Relaxed crystal structures

LaLuSb2 (R-3m), relaxed in r2SCAN+rVV10:
{"group": "R-3m", "cell": {"a": 4.455, "c": 21.709}, "sites": [["La", "3a", 0, 0, 0], ["Lu", "3b", 0, 0, 0.5], ["Sb", "6c", 0, 0, 0.2434]]}

Lu3SbS6 (R3), relaxed in r2SCAN+rVV10:
{"group": "R3", "cell": {"a": 6.751, "c": 18.107}, "sites": [["Sb", "3a", 0, 0, 0.362], ["Lu", "3a", 0, 0, 0.1632], ["Lu", "3a", 0, 0, 0.662], ["Lu", "3a", 0, 0, 0.8609], ["S", "9b", 0.3058, -0.0026, 0.2603], ["S", "9b", 0.6938, -0.0129, 0.7608]]}

Lu3SbSe6 (Fdd2), relaxed in r2SCAN+rVV10:
{"group": "Fdd2", "cell": {"a": 11.324, "b": 7.961, "c": 24.2}, "sites": [["Sb", "8a", 0, 0, 0.0833], ["Lu", "8a", 0, 0, 0.9207], ["Lu", "8a", 0, 0, 0.2565], ["Lu", "8a", 0, 0, 0.7541], ["Se", "16b", -0.0002, 0.2476, 0.0047], ["Se", "16b", 0.0054, 0.2471, 0.1766], ["Se", "16b", 0.0022, 0.2447, 0.8368]]}

Lu3SbSe6 (C2/c), relaxed in r2SCAN+rVV10:
{"group": "C2/c", "cell": {"a": 7.957, "b": 24.258, "c": 6.924, "beta": 125.19}, "sites": [["Sb", "4e", 0, 0.9519, 0.25], ["Lu", "4e", 0, 0.7893, 0.25], ["Lu", "4e", 0, 0.1273, 0.25], ["Lu", "4e", 0, 0.625, 0.25], ["Se", "8f", 0.2457, 0.8729, 0.2494], ["Se", "8f", 0.2491, 0.048, 0.2544], ["Se", "8f", 0.2503, 0.7079, 0.258]]}

Lu3SbS6 (C2/c), relaxed in r2SCAN+rVV10:
{"group": "C2/c", "cell": {"a": 7.681, "b": 23.411, "c": 6.662, "beta": 125.26}, "sites": [["Sb", "4e", 0, 0.9522, 0.25], ["Lu", "4e", 0, 0.7884, 0.25], ["Lu", "4e", 0, 0.1292, 0.25], ["Lu", "4e", 0, 0.6241, 0.25], ["S", "8f", 0.2379, 0.8731, 0.2491], ["S", "8f", 0.2433, 0.0507, 0.2493], ["S", "8f", 0.2486, 0.7072, 0.2632]]}

LuNiC2 (Amm2), relaxed in r2SCAN+rVV10:
{"group": "Amm2", "cell": {"a": 3.44, "b": 4.448, "c": 5.91}, "sites": [["Lu", "2a", 0, 0, 0], ["Ni", "2b", 0.5, 0, 0.6091], ["C", "4e", 0.5, 0.1543, 0.2999]]}
